Relaxed structures: amorphous SiO2/HfO2 with an oxide layer of 50% Ba and 50% Be

Each slab has the added oxide between SiO2 below and HfO2 above. Learned potentials melted, quenched and relaxed it. DFT then relaxed only its middle, for up to 12 steps.

A slab (Ba4Be4Hf24O104Si24), relaxed in r2SCAN:
160
Lattice="10.5 0 0 0 10.5 0 0 0 28" pbc="T T F"
O 8.869 8.301 5.003
O 10.175 5.834 5.124
O 6.502 7.397 5.25
O 0.759 0.532 5.26
O 0.396 3.266 5.306
O 6.655 10.052 5.253
O 6.299 2.237 5.389
O 8.28 4 5.404
O 0.887 8.255 5.565
Si 7.415 8.677 5.647
Si 10.03 7.358 5.691
Si 9.808 4.388 5.798
O 5.803 4.938 5.802
Si 6.811 3.659 5.996
Si 0.844 1.93 6.111
Si 6.358 0.833 6.234
Si 0.954 9.727 6.246
Si 6.037 6.415 6.445
O 2.39 1.992 6.674
O 2.43 9.941 6.914
O 4.859 0.7 6.95
O 7.738 0.859 7.133
O 4.779 7.23 7.087
O 10.222 1.77 7.31
O 9.678 7.114 7.254
O 7.6 8.695 7.289
O 10.159 9.803 7.268
Si 3.263 0.778 7.384
O 9.866 4.404 7.413
O 6.827 3.411 7.592
O 7.197 6.24 7.604
Si 9.21 0.554 7.78
Si 8.287 7.394 8.022
O 2.878 5.903 8.154
O 4.265 3.652 8.411
Si 3.914 7.117 8.43
Si 0.074 4.685 8.845
Si 5.807 3.125 8.862
O 2.983 8.384 8.896
O 3.116 1.06 8.975
O 1.516 3.938 8.984
Si 3.036 4.568 9.061
O 9.344 0.401 9.362
O 6.081 1.582 9.41
O 0.303 6.236 9.452
O 8.424 7.274 9.609
O 4.858 7.209 9.724
O 9.429 4.12 9.889
O 5.029 9.758 10.088
O 6.156 4.042 10.157
Si 3.842 8.655 10.286
Si 9.803 7.069 10.43
Si 6.157 0.305 10.494
Si 2.689 0.934 10.534
O 3.324 5.022 10.609
O 7.486 9.82 10.585
O 1.142 1.484 10.741
Si 9.061 10.045 10.685
O 2.71 9.862 10.941
O 9.977 8.64 10.955
Si 9.235 4.399 11.457
O 3.55 1.816 11.577
O 3.537 7.722 11.646
Si 6.16 4.408 11.717
O 9.68 6.013 11.728
Si 3.784 6.093 11.811
O 9.423 0.575 11.904
O 6.036 0.869 11.98
Si 0.19 1.628 12.025
O 7.759 4.408 12.119
O 5.402 5.783 12.066
O 10.095 3.207 12.188
Be 4.893 1.807 12.309
O 5.467 3.296 12.709
O 2.873 5.795 13.083
Ba 2.056 9.108 13.343
O 0.838 1.293 13.437
Ba 2.111 3.62 13.828
Be 5.788 2.851 14.155
O 5.019 1.472 14.347
Ba 9.274 6.638 14.638
Ba 8.862 1.547 14.759
Be 5.311 10.44 14.83
O 3.997 9.565 15.013
O 0.179 8.711 15.068
O 6.765 3.425 15.15
O 10.274 3.929 15.216
O 6.668 10.053 15.456
Be 4.348 1.877 15.678
O 3.718 3.228 15.832
O 4.555 0.865 16.826
O 8.62 8.133 16.83
Hf 6.884 4.236 16.938
O 8.423 5.481 16.886
O 0.123 6.502 16.901
Hf 3.505 9.511 16.903
O 1.64 0.066 16.964
O 5.261 5.583 17.018
Hf 0.136 8.956 16.965
O 9.015 0.107 17.067
Hf 10.251 4.321 17.085
Hf 7.173 9.427 17.247
O 1.808 4.755 17.36
O 2.201 8.052 17.377
O 8.402 2.955 17.455
Hf 3.704 4.217 17.547
O 5.156 8.545 17.557
O 0.244 2.519 18.101
O 5.6 3.195 18.087
Hf 1.483 6.528 18.5
Hf 8.817 6.795 18.517
Hf 1.694 1.243 18.607
Hf 8.975 1.409 18.572
Hf 5.018 1.441 18.679
O 3.236 2.618 18.716
Hf 5.479 6.802 18.656
O 6.942 0.462 18.801
O 7.161 7.996 18.863
O 10.454 7.97 18.875
O 3.466 0.019 19.049
O 3.536 5.788 19.037
O 10.311 5.298 19.127
O 6.979 5.438 19.063
O 0.022 0.188 19.17
O 1.703 1.337 20.735
O 5.207 1.332 20.734
O 8.711 1.336 20.738
O 1.707 6.588 20.747
O 5.209 6.583 20.743
O 8.714 6.585 20.742
O 1.71 4.06 20.942
O 5.207 4.056 20.932
O 8.712 4.059 20.937
O 1.711 9.307 20.934
O 5.212 9.305 20.928
O 8.715 9.308 20.932
Hf 3.46 5.174 21.23
Hf 6.959 5.173 21.223
Hf 10.461 5.176 21.231
Hf 3.461 10.422 21.214
Hf 6.963 10.423 21.217
Hf 10.462 10.427 21.22
Hf 1.708 2.585 22.324
Hf 5.207 2.585 22.319
Hf 8.709 2.587 22.324
Hf 1.712 7.841 22.329
Hf 5.213 7.839 22.324
Hf 8.714 7.839 22.325
O 3.457 1.292 22.685
O 6.958 1.292 22.69
O 10.459 1.294 22.695
O 6.956 3.733 22.747
O 3.461 6.546 22.701
O 6.964 6.543 22.695
O 10.461 6.546 22.704
O 3.464 8.988 22.748
O 6.963 8.985 22.746
O 3.461 3.733 22.757
O 10.459 3.736 22.756
O 10.463 8.99 22.752

A slab (Ba4Be4Hf24O104Si24), relaxed in r2SCAN:
160
Lattice="10.5 0 0 0 10.5 0 0 0 28" pbc="T T F"
O 4.819 0.511 5.034
O 2.461 5.691 5.197
O 5.513 8.206 5.186
O 7.657 6.452 5.339
O 1.726 8.403 5.301
O 7.354 10.024 5.301
O 10.147 10.12 5.274
O 2.208 0.648 5.362
O 3.628 3.132 5.388
O 5.112 5.533 5.374
O 10.402 6.494 5.567
Si 5.764 9.775 5.629
Si 3.611 1.467 5.71
Si 3.704 4.766 5.8
Si 6.106 6.777 5.777
Si 1.471 6.856 5.835
Si 1.202 9.896 5.78
Si 8.765 9.824 6.118
Si 8.962 6.721 6.309
O 8.879 8.307 6.714
O 5.441 9.821 7.236
O 8.666 0.412 7.308
O 3.866 1.414 7.311
O 3.632 4.993 7.421
O 1.766 6.825 7.444
O 6.324 6.992 7.383
O 1.096 9.805 7.385
O 8.414 3.063 7.456
O 8.94 5.704 7.589
Si 5.03 0.634 8.127
Si 7.987 1.631 8.105
O 6.371 1.542 8.178
Si 3.048 6.274 8.265
Si 8.961 4.293 8.386
O 4.09 7.516 8.464
O 0.436 1.379 8.643
O 0.04 3.918 8.746
Si 5.636 7.238 8.811
Si 0.972 10.362 8.855
Si 0.829 2.716 9.442
O 2.417 2.988 9.453
O 5.731 5.791 9.534
O 4.774 0.211 9.64
O 7.852 4.301 9.616
O 2.314 0.067 9.66
O 8.459 1.621 9.713
O 0.09 9.301 9.674
O 2.669 5.832 9.77
O 6.182 8.363 9.8
O 5.09 3.326 9.871
Si 6.301 4.418 10.118
Si 3.629 3.046 10.536
Si 3.542 0.111 10.69
O 0.182 2.561 10.943
O 8.44 8.675 10.866
Si 9.903 9.239 11.129
Si 9.208 1.763 11.163
Si 6.889 8.521 11.272
O 3.556 1.649 11.376
Si 2.882 5.75 11.378
O 9.737 0.287 11.647
O 3.172 4.141 11.654
O 6.299 4.538 11.752
O 3.394 9.562 11.827
O 4.287 6.433 11.874
O 6.856 7.027 11.952
O 1.591 6.228 12.139
O 0.086 8.469 12.342
Si 5.747 5.95 12.362
O 6.399 9.551 12.37
O 8.531 2.394 12.453
Be 0.832 7.291 12.877
Ba 1.558 2.315 13.325
O 5.952 5.816 13.967
Ba 8.369 10.315 14.001
Ba 4.154 9.486 14.088
Ba 8.199 4.267 14.202
O 3.248 6.053 14.428
O 0.773 6.983 14.484
O 0.403 0.648 14.647
Be 6.734 7.073 14.611
O 8.235 7.311 14.743
O 1.004 4.332 14.765
Si 1.798 5.741 14.978
O 5.961 0.691 15.103
Be 4.634 6.171 15.094
O 5.682 3.525 15.221
O 5.483 7.668 15.283
Be 6.202 2.156 15.404
Hf 9.806 7.401 15.902
O 9.613 9.369 16.325
O 9.521 5.401 16.418
Hf 0.533 0.47 16.546
O 9.736 2.372 16.551
O 1.736 5.769 16.636
O 1.867 9.445 16.59
O 7.145 2.216 16.72
O 1.807 2.274 16.696
O 4.505 5.756 16.668
Hf 0.454 3.925 16.946
O 6.939 5.728 16.934
O 7.109 9.14 16.913
Hf 5.948 0.351 17.111
Hf 5.693 4.018 17.183
Hf 5.742 7.529 17.328
O 4.557 9.457 17.283
O 4.663 1.865 17.46
O 9.471 7.422 17.965
O 9.673 0.479 18.316
Hf 8.52 2.22 18.263
Hf 2.974 2.338 18.337
Hf 8.422 5.658 18.302
Hf 3.037 5.795 18.276
Hf 2.818 9.079 18.284
Hf 8.567 9.248 18.289
O 9.6 3.975 18.537
O 4.178 4.083 18.512
O 4.227 7.41 18.6
O 1.699 4.028 18.686
O 2.081 0.486 18.771
O 7.121 0.501 18.787
O 7.063 3.904 18.766
O 1.746 7.437 18.808
O 7.112 7.464 18.858
O 3 2.22 20.433
O 2.996 5.718 20.432
O 8.248 5.723 20.45
O 3.002 9.233 20.434
O 8.253 2.22 20.451
O 8.257 9.23 20.451
O 0.471 2.22 20.637
O 5.727 2.222 20.643
O 0.468 5.719 20.633
O 5.722 5.724 20.637
O 0.473 9.222 20.638
O 5.728 9.225 20.642
Hf 1.588 0.472 20.919
Hf 6.842 0.473 20.936
Hf 1.584 3.97 20.916
Hf 6.838 3.972 20.933
Hf 1.583 7.471 20.915
Hf 6.837 7.473 20.933
Hf 4.247 2.221 22.023
Hf 9.505 2.217 22.033
Hf 4.246 5.721 22.021
Hf 9.502 5.718 22.032
Hf 4.25 9.225 22.021
Hf 9.507 9.22 22.034
O 2.957 0.477 22.394
O 8.211 0.472 22.412
O 2.953 3.973 22.39
O 8.207 3.971 22.407
O 0.15 7.466 22.449
O 2.954 7.474 22.384
O 8.207 7.473 22.407
O 0.154 0.469 22.454
O 5.397 0.472 22.456
O 0.15 3.969 22.451
O 5.393 3.975 22.451
O 5.392 7.472 22.452

A slab (Ba4Be4Hf24O104Si24), relaxed in r2SCAN:
160
Lattice="10.5 0 0 0 10.5 0 0 0 29" pbc="T T F"
O 3.032 5.545 5.419
O 3.666 2.724 5.496
O 1.016 7.548 5.454
O 10.329 9.98 5.645
O 8.821 7.913 5.721
O 6.169 8.656 5.844
O 4.324 0.111 5.881
O 1.853 0.997 6.027
O 9.912 2.078 6.141
O 6.963 6.157 6.084
Si 2.386 6.914 6.101
O 3.54 8.05 6.082
Si 10.304 8.427 6.123
Si 3.625 4.202 6.186
Si 3.38 1.358 6.348
Si 7.364 7.682 6.388
Si 4.714 9.126 6.425
Si 0.332 0.782 6.463
O 7.902 3.769 6.573
O 5.187 4.408 6.553
O 10.488 4.592 6.864
Si 6.7 4.818 6.93
Si 9.413 3.357 7.008
O 2.556 3.998 7.409
O 1.871 6.428 7.585
Si 1.29 4.928 7.821
O 10.494 8.426 7.753
O 3.558 1.579 7.955
O 7.48 7.823 7.987
O 4.841 9.188 8.027
O 0.295 0.471 8.066
O 6.757 5.049 8.541
O 9.469 2.91 8.569
Si 10.331 9.633 8.842
O 4.723 3.605 9.169
O 0.902 4.526 9.328
Si 4.06 2.126 9.396
Si 7.68 8.422 9.451
O 8.881 9.549 9.515
Si 5.031 9.709 9.558
Si 5.635 4.824 9.714
O 4.963 0.809 9.814
Si 10.093 3.699 9.863
O 0.939 9.355 9.983
O 6.544 9.389 10.004
O 4.726 6.14 10.083
O 9.025 4.822 10.334
O 10.328 7.046 10.531
O 7.791 7.196 10.469
O 4.167 8.793 10.568
O 3.084 2.345 10.656
O 2.31 7.186 10.949
O 10.357 2.664 11.043
O 6.436 4.239 11.005
Si 9.014 6.27 11.011
Si 0.965 8.081 11.031
Si 3.936 7.217 11.085
Ba 8.979 0.509 12.012
Si 3.201 2.62 12.285
O 0.515 8.749 12.4
Be 0.521 2.763 12.459
Si 6.035 3.837 12.508
O 4.42 3.754 12.602
O 8.837 6.194 12.596
O 4.357 7.08 12.609
O 1.881 3.393 12.763
O 6.595 2.364 12.97
O 3.491 1.276 13.089
O 10.46 1.759 13.465
O 6.629 4.976 13.516
O 8.977 3.838 13.775
Si 8.278 5.241 13.787
Ba 4.09 9.385 13.759
Be 0.292 9.028 13.875
O 9.328 9.399 14.313
Si 6.719 1.812 14.518
Be 9.51 2.549 14.499
O 6.181 0.276 14.64
O 1.534 9.214 14.728
O 8.278 1.438 14.8
Ba 4.088 5.441 14.823
O 8.471 6.126 15.127
Ba 1.783 1.378 15.183
Hf 7.925 9.919 15.48
O 6.241 2.883 15.627
O 6.918 8.197 15.658
Be 1.776 8.195 15.819
O 10.143 2.808 15.921
O 3.28 3.27 16.101
O 3.29 7.867 16.103
Si 7.492 6.798 16.239
O 6.372 5.67 16.538
O 0.636 7.524 16.618
Hf 6.593 3.752 17.372
O 8.754 10.056 17.356
O 4.701 10.342 17.483
O 8.38 7.176 17.606
Hf 10.264 3.399 17.698
O 8.464 4.443 17.745
O 1.375 4.741 17.731
O 1.581 9.642 17.825
O 1.35 2.05 17.947
Hf 3.744 8.636 17.865
Hf 10.226 8.607 17.881
Hf 2.959 3.416 17.953
O 4.809 4.355 18.026
O 5.351 7.579 18.401
O 6.66 1.947 18.503
O 9.432 2.159 18.989
O 2.962 7.154 19.081
Hf 1.686 0.553 19.232
Hf 8.398 0.591 19.178
Hf 5.115 0.728 19.162
O 3.458 1.884 19.226
Hf 8.578 5.87 19.208
Hf 1.397 5.999 19.299
Hf 4.81 5.955 19.288
O 10.26 7.251 19.358
O 10.178 4.714 19.727
O 6.721 5.107 19.66
O 3.332 9.882 19.735
O 10.213 10.061 19.651
O 3.066 4.722 19.779
O 6.709 10.057 19.775
O 1.451 0.668 21.379
O 4.958 0.669 21.374
O 8.461 0.664 21.383
O 1.447 5.915 21.379
O 4.957 5.915 21.375
O 8.453 5.914 21.379
O 1.451 3.39 21.568
O 4.954 3.393 21.568
O 8.452 3.386 21.568
O 1.456 8.643 21.571
O 4.96 8.645 21.559
O 8.461 8.639 21.57
Hf 3.202 4.511 21.861
Hf 6.705 4.511 21.862
Hf 10.201 4.509 21.861
Hf 3.208 9.762 21.857
Hf 6.712 9.762 21.857
Hf 10.208 9.763 21.868
Hf 1.454 1.926 22.96
Hf 4.956 1.927 22.957
Hf 8.454 1.926 22.964
Hf 1.452 7.176 22.96
Hf 4.955 7.179 22.952
Hf 8.454 7.175 22.961
O 3.21 0.638 23.325
O 6.706 0.639 23.327
O 10.209 0.637 23.34
O 3.203 5.89 23.325
O 6.706 5.889 23.331
O 10.203 5.886 23.331
O 3.203 3.079 23.388
O 6.703 3.08 23.392
O 10.202 3.078 23.389
O 3.209 8.329 23.382
O 6.703 8.33 23.383
O 10.205 8.327 23.396

A slab (Ba4Be4Hf24O104Si24), relaxed in r2SCAN:
160
Lattice="10.5 0 0 0 10.5 0 0 0 28" pbc="T T F"
O 9.397 2.346 5.011
O 0.727 4.237 5.044
O 8.346 4.826 5.018
Si 9.644 3.925 5.412
O 1.41 1.772 5.48
O 10.32 10.194 5.501
O 6.551 6.678 5.624
O 3.377 3.662 5.688
Si 10.37 1.303 5.797
Si 1.814 3.294 5.891
O 2.364 9.515 6.005
Si 7.235 5.285 6.134
O 4.699 8.564 6.23
O 6.019 4.172 6.279
O 4.219 6.012 6.549
Si 0.819 9.331 6.456
Si 5.361 7.169 6.616
Si 4.443 4.417 6.672
O 0.429 7.787 6.785
O 9.6 4.135 6.999
Si 3.451 9.07 7.134
O 9.992 1.498 7.378
O 1.483 3.366 7.489
O 7.773 5.666 7.644
O 2.749 7.837 7.971
O 0.869 9.965 7.956
Si 0.24 4.218 8.118
Si 1.226 7.245 8.133
O 5.928 7.349 8.144
O 4.053 10.207 8.137
O 4.112 3.984 8.196
O 0.948 5.666 8.229
Si 10.428 0.563 8.632
Si 7.212 6.692 8.823
Ba 6.989 2.781 8.901
O 8.338 7.748 9.149
O 9.226 10.126 9.173
O 0.42 7.893 9.396
O 10.277 3.667 9.547
O 5.929 0.635 9.696
Si 4.662 10.115 9.68
O 0.66 1.297 9.82
Si 3.64 4.195 9.81
Si 9.529 8.624 9.795
O 2.311 3.327 10.043
O 6.722 5.841 10.085
O 3.371 5.708 10.274
O 5.242 8.703 10.289
Si 0.868 2.768 10.445
O 3.417 10.473 10.634
O 4.782 3.437 10.711
Be 6.908 0.374 10.923
O 7.999 1.461 11.033
O 7.853 3.903 11.019
O 2.533 8.049 11.336
O 9.417 8.768 11.39
Si 7.5 5.441 11.493
O 8.942 6.201 11.571
Si 3.227 6.603 11.703
Si 5.661 8.613 11.917
Si 2.982 9.527 11.919
O 0.621 2.733 12.01
Si 7.734 2.668 12.078
O 6.445 10.095 12.114
O 4.772 6.916 12.232
O 7.089 7.768 12.176
Si 4.754 3.071 12.361
Si 8.69 7.662 12.359
O 6.245 2.496 12.69
O 3.827 1.881 12.842
O 2.348 5.835 12.804
O 4.341 9.187 12.809
O 1.886 10.304 12.75
O 6.831 5.282 12.904
Be 10.085 2.125 12.966
O 4.44 4.441 13.139
O 8.781 2.827 13.254
Be 5.441 5.767 13.403
O 9.276 7.542 13.8
Hf 2.113 1.609 13.931
Ba 10.3 5.109 13.946
O 0.075 1.348 14.133
Ba 5.92 0.314 14.615
O 2.099 3.508 14.598
Hf 3.119 5.205 14.707
Ba 0.526 8.995 14.84
O 5.005 6.061 14.953
Be 9.566 1.452 15.298
O 1.701 6.483 15.287
O 2.356 0.412 15.371
O 8.456 0.374 15.406
O 9.81 2.193 16.651
O 10.301 4.829 16.744
O 7.141 7.295 16.823
O 6.507 1.961 16.913
O 7.067 4.739 16.87
O 3.386 5.291 16.926
O 4.338 0.08 17.015
O 10.308 7.423 17.048
O 3.296 2.428 17.075
Hf 5.445 5.94 17.071
O 0.193 10.301 17.123
Hf 1.397 6.017 17.288
Hf 8.724 0.475 17.425
Hf 2.287 0.605 17.4
Hf 8.69 5.962 17.371
Si 5.528 0.871 17.698
O 6.676 10.202 17.828
Hf 10.358 3.213 18.376
Hf 6.943 3.328 18.461
O 5.219 4.412 18.536
Hf 3.325 3.581 18.553
O 1.504 4.422 18.587
Hf 7.03 8.331 18.578
Hf 0.326 8.732 18.606
O 2.097 9.592 18.595
O 8.703 4.377 18.723
O 5.367 7.134 18.726
O 8.851 9.428 18.665
O 1.49 1.877 18.882
O 8.596 1.851 18.928
O 5.217 1.769 19.006
O 1.493 7.046 18.961
O 8.506 6.959 19.042
O 3.393 3.011 20.619
O 6.893 3.013 20.62
O 10.387 3.015 20.621
O 3.392 8.263 20.631
O 6.894 8.265 20.633
O 10.386 8.267 20.634
O 3.394 0.484 20.817
O 6.896 0.485 20.82
O 10.394 0.487 20.82
O 3.395 5.738 20.823
O 6.897 5.738 20.825
O 10.395 5.74 20.827
Hf 1.644 1.601 21.102
Hf 5.146 1.6 21.102
Hf 8.644 1.603 21.105
Hf 1.645 6.853 21.116
Hf 5.147 6.852 21.116
Hf 8.645 6.856 21.12
Hf 3.395 4.263 22.205
Hf 6.896 4.262 22.208
Hf 10.395 4.264 22.208
Hf 3.395 9.518 22.211
Hf 6.895 9.518 22.214
Hf 10.394 9.52 22.215
O 1.646 0.165 22.633
O 5.144 0.165 22.634
O 8.645 0.167 22.636
O 1.644 2.97 22.573
O 5.145 2.969 22.574
O 8.643 2.97 22.58
O 1.648 5.41 22.639
O 5.145 5.409 22.638
O 8.646 5.411 22.64
O 1.642 8.224 22.587
O 5.144 8.223 22.588
O 8.642 8.224 22.594

A slab (Ba4Be4Hf24O104Si24), relaxed in r2SCAN:
160
Lattice="10.5 0 0 0 10.5 0 0 0 29" pbc="T T F"
O 9.19 0.723 5.432
O 6.332 1.3 5.411
O 3.861 0.31 5.575
O 1.359 10.039 5.658
O 3.289 8.157 5.838
O 3.444 5.372 5.991
Si 7.74 1.018 6.186
Si 2.856 9.693 6.22
Si 10.483 0.13 6.303
Si 4.929 1.329 6.265
O 4.402 2.863 6.345
Si 3.821 6.833 6.617
O 5.456 6.79 6.634
Si 3.469 4.04 6.94
O 7.414 4.981 6.904
O 1.947 3.514 6.99
O 8.003 7.577 7
O 7.447 10.14 6.967
O 9.841 3.925 7.138
O 0.426 1.409 7.173
O 7.867 2.301 7.172
O 9.927 9.384 7.176
Si 6.879 6.454 7.329
Si 0.567 2.962 7.564
Si 8.284 3.799 7.6
Si 8.409 9.022 7.605
O 5.157 0.792 7.798
O 3.045 9.826 7.851
O 3.082 6.84 8.095
O 3.98 4.497 8.445
O 5.314 8.679 8.619
Si 4.472 10.071 8.624
O 6.716 6.516 8.948
O 0.556 2.949 9.182
O 8.104 3.951 9.192
Si 3.33 5.769 9.241
O 8.279 9.181 9.197
Si 5.65 7.486 9.757
O 1.88 5.678 9.917
O 3.05 2.368 9.953
O 4.406 0.215 10.123
O 5.798 2.698 10.16
O 4.418 6.461 10.204
Si 7.329 3.264 10.432
Si 1.522 2.632 10.478
Si 4.461 1.826 10.585
Si 8.798 8.707 10.707
O 8.233 1.96 10.854
O 10.319 8.944 10.963
O 5.863 8.264 11.098
O 10.019 5.334 11.156
O 8.28 7.21 11.176
Si 1.121 5.355 11.333
O 0.976 1.42 11.416
O 7.408 4.54 11.451
Ba 2.254 8.873 11.514
O 1.632 3.837 11.571
O 7.814 9.814 11.647
Si 8.552 5.712 11.777
Be 6.249 9.342 12.034
Si 8.092 0.906 12.085
O 4.359 1.858 12.172
O 1.728 6.422 12.387
O 6.856 1.364 12.948
O 9.416 0.934 13.02
Si 0.527 1.293 13.007
O 5.35 9.99 13.096
O 8.526 5.626 13.376
Si 5.078 1.171 13.541
O 1.283 10.432 13.489
Be 0.97 6.414 13.737
O 0.728 2.464 14.04
Ba 4.268 4.658 14.032
O 5.364 7.226 14.014
O 0.353 5.054 14.065
O 3.185 8.777 14.078
Be 4.808 8.759 14.176
O 3.636 0.83 14.373
O 5.444 2.46 14.505
O 0.038 7.33 14.505
Si 2.55 10.175 14.564
Be 1.065 3.83 14.663
Si 9.449 6.051 14.718
Ba 7.787 2.714 15.109
O 8.245 7.133 15.286
O 2.228 4.153 15.645
O 5.618 9.191 15.573
Hf 6.348 7.216 15.686
O 9.271 4.928 15.965
Ba 9.555 9.339 15.967
O 1.813 10.121 16
O 5.84 5.296 16.147
O 7.285 0.764 17.078
O 7.185 8.268 17.441
O 0.48 2.875 17.544
Hf 5.869 9.901 17.482
O 4.043 0.264 17.61
O 4.114 2.955 17.564
Hf 2.295 4.035 17.613
O 4.088 8.182 17.56
O 0.671 8.364 17.621
O 7.565 3.457 17.712
Hf 2.46 9.419 17.782
Hf 5.599 4.351 17.938
Hf 9.516 4.367 17.88
O 3.707 5.388 18.25
O 0.874 5.392 18.274
O 9.006 6.08 18.732
O 9.317 0.691 18.887
Hf 7.591 1.741 18.966
O 6.068 5.965 19.032
O 2.037 0.423 19.087
Hf 4.07 1.649 19.123
Hf 0.365 7.181 19.124
Hf 0.461 1.698 19.217
Hf 4.234 7.077 19.183
Hf 7.548 7.398 19.201
O 5.912 0.628 19.255
O 2.319 3.008 19.555
O 5.713 3.112 19.618
O 9.344 3.183 19.633
O 2.337 8.04 19.574
O 5.762 8.438 19.662
O 9.282 8.378 19.697
O 0.542 1.913 21.28
O 4.038 1.914 21.282
O 7.541 1.913 21.281
O 0.542 7.164 21.285
O 4.039 7.163 21.285
O 7.538 7.165 21.285
O 0.539 4.435 21.473
O 4.04 4.436 21.478
O 7.54 4.436 21.476
O 0.539 9.685 21.476
O 4.043 9.688 21.474
O 7.539 9.685 21.479
Hf 2.289 3.318 21.766
Hf 5.789 3.318 21.766
Hf 9.29 3.317 21.765
Hf 2.29 8.568 21.769
Hf 5.788 8.566 21.771
Hf 9.29 8.567 21.77
Hf 0.54 0.652 22.862
Hf 4.041 0.652 22.863
Hf 7.54 0.651 22.864
Hf 0.54 5.901 22.864
Hf 4.039 5.902 22.867
Hf 7.54 5.901 22.865
O 2.288 1.942 23.238
O 5.79 1.936 23.233
O 9.289 1.937 23.234
O 2.289 7.192 23.241
O 5.787 7.187 23.241
O 9.29 7.188 23.239
O 5.791 4.746 23.295
O 9.29 4.748 23.293
O 2.287 4.75 23.292
O 2.291 10.002 23.291
O 5.789 9.996 23.3
O 9.29 9.998 23.296

A slab (Ba4Be4Hf24O104Si24), relaxed in r2SCAN:
160
Lattice="10.5 0 0 0 10.5 0 0 0 29" pbc="T T F"
O 3.067 4.83 5.457
O 4.667 7.1 5.525
O 5.625 4.54 5.576
O 2.52 8.545 5.652
O 5.421 1.825 5.837
O 1.335 2.779 5.866
O 0.708 10.421 5.909
Si 4.436 5.567 5.971
O 0.04 7.7 5.986
O 4.965 9.688 5.969
O 9.241 5.176 6.097
O 7.597 3.036 6.335
Si 4.02 8.399 6.261
O 3.071 0.876 6.358
Si 5.995 3.208 6.441
Si 1.106 8.886 6.369
Si 1.522 1.25 6.472
Si 2.011 4.146 6.498
Si 4.64 0.647 6.603
Si 10.241 6.297 6.764
O 1.077 5.396 6.952
Si 8.636 4.002 7.066
O 4.352 5.691 7.591
O 9.753 3.099 7.807
O 2.792 3.655 7.852
O 3.855 8.33 7.891
O 1.115 1.322 8.017
O 5.402 3.393 7.966
O 1.316 8.785 7.996
O 5.012 0.699 8.187
O 7.817 4.798 8.223
O 9.558 6.74 8.184
Si 4.153 4.334 8.45
Si 10.461 2.067 8.825
Si 2.661 8.774 8.913
Si 8.626 5.834 9.152
O 9.606 0.79 9.435
O 3.026 10.219 9.55
Si 4.31 0.703 9.621
O 7.58 6.861 9.788
O 4.07 4.699 9.988
O 0.446 2.913 10.164
O 2.801 7.777 10.164
O 7.679 9.554 10.169
O 3.697 2.063 10.333
O 9.438 5.061 10.273
O 1.548 5.262 10.668
O 5.482 7.987 10.677
Si 7.1 8.112 10.69
Si 8.967 10.438 10.723
O 5.423 0.573 10.845
Si 0.228 4.373 10.896
Si 3.057 4.996 11.224
Si 4 7.74 11.287
O 9.911 9.178 11.378
Si 4.639 1.77 11.697
O 8.864 1.008 11.902
O 3.761 6.278 11.95
O 7.749 7.878 12.169
O 2.951 3.801 12.281
O 5.383 2.974 12.447
O 3.801 8.884 12.366
O 10.362 4.167 12.48
Ba 0.976 1.477 12.631
Si 9.3 8.209 12.581
O 3.769 1.004 12.839
O 10.102 6.807 12.85
Be 4.197 3.763 13.188
Si 3.523 10.006 13.484
Ba 7.811 2.558 13.693
Si 10.19 5.378 13.69
O 1.961 10.06 13.809
O 9.298 9.076 13.934
O 8.885 5.035 14.536
O 1.064 5.275 14.522
O 4.096 4.24 14.602
O 4.439 9.648 14.762
O 5.926 1.473 15.108
Si 8.798 9.199 15.489
O 7.179 9.165 15.636
O 6.681 4.191 15.795
Ba 1.762 8.611 15.814
Hf 2.46 4.836 15.891
O 9.361 0.126 15.983
Hf 5.084 3.089 15.996
Be 8.268 4.428 15.969
O 3.162 6.577 16.038
O 2.91 2.6 16.15
O 8.972 2.983 16.171
O 9.546 7.917 16.227
Hf 5.605 10.386 16.225
Ba 5.718 6.696 16.588
O 4.263 4.557 17.324
O 3.719 10.073 17.275
Hf 9.524 1.633 17.395
O 8.298 5.442 17.397
O 0.986 0.05 17.549
O 0.876 5.214 17.459
O 4.989 1.625 17.553
Hf 2.626 1.449 17.753
O 0.852 2.493 17.799
O 7.558 0.941 17.901
Hf 9.871 6.717 17.852
O 6.137 9.037 18.076
O 1.179 7.697 18.503
Be 6.213 1.61 18.603
O 3.791 7.671 18.838
O 9.199 8.425 18.843
Be 2.501 6.888 18.856
O 9.347 3.128 19.046
O 6.266 3.109 19.102
Hf 0.86 4.014 19.106
Hf 4.347 9.458 19.109
Hf 7.739 9.83 19.136
O 2.826 2.942 19.206
Hf 4.475 4.207 19.243
Hf 7.848 4.433 19.166
Hf 0.629 9.552 19.184
O 2.553 0.062 19.626
O 9.567 0.348 19.596
O 2.541 5.521 19.622
O 6.057 5.581 19.626
O 9.638 5.647 19.645
O 5.973 0.408 19.741
O 0.813 4.383 21.304
O 4.31 4.381 21.306
O 7.81 4.382 21.304
O 0.812 9.633 21.302
O 4.31 9.631 21.304
O 7.812 9.632 21.301
O 0.813 1.66 21.497
O 4.312 1.659 21.498
O 7.811 1.659 21.497
O 0.813 6.91 21.498
O 4.312 6.908 21.501
O 7.813 6.909 21.497
Hf 2.562 0.546 21.788
Hf 6.061 0.546 21.786
Hf 9.562 0.547 21.786
Hf 2.561 5.795 21.79
Hf 6.062 5.795 21.789
Hf 9.562 5.796 21.788
Hf 0.813 3.131 22.887
Hf 4.312 3.131 22.888
Hf 7.812 3.131 22.887
Hf 0.812 8.383 22.887
Hf 4.313 8.382 22.888
Hf 7.813 8.382 22.885
O 2.563 1.984 23.312
O 6.062 1.986 23.312
O 9.561 1.984 23.311
O 2.559 4.426 23.264
O 6.061 4.427 23.263
O 9.562 4.425 23.26
O 2.562 7.235 23.313
O 6.064 7.237 23.311
O 9.562 7.235 23.312
O 2.56 9.677 23.261
O 6.063 9.677 23.26
O 9.56 9.676 23.258
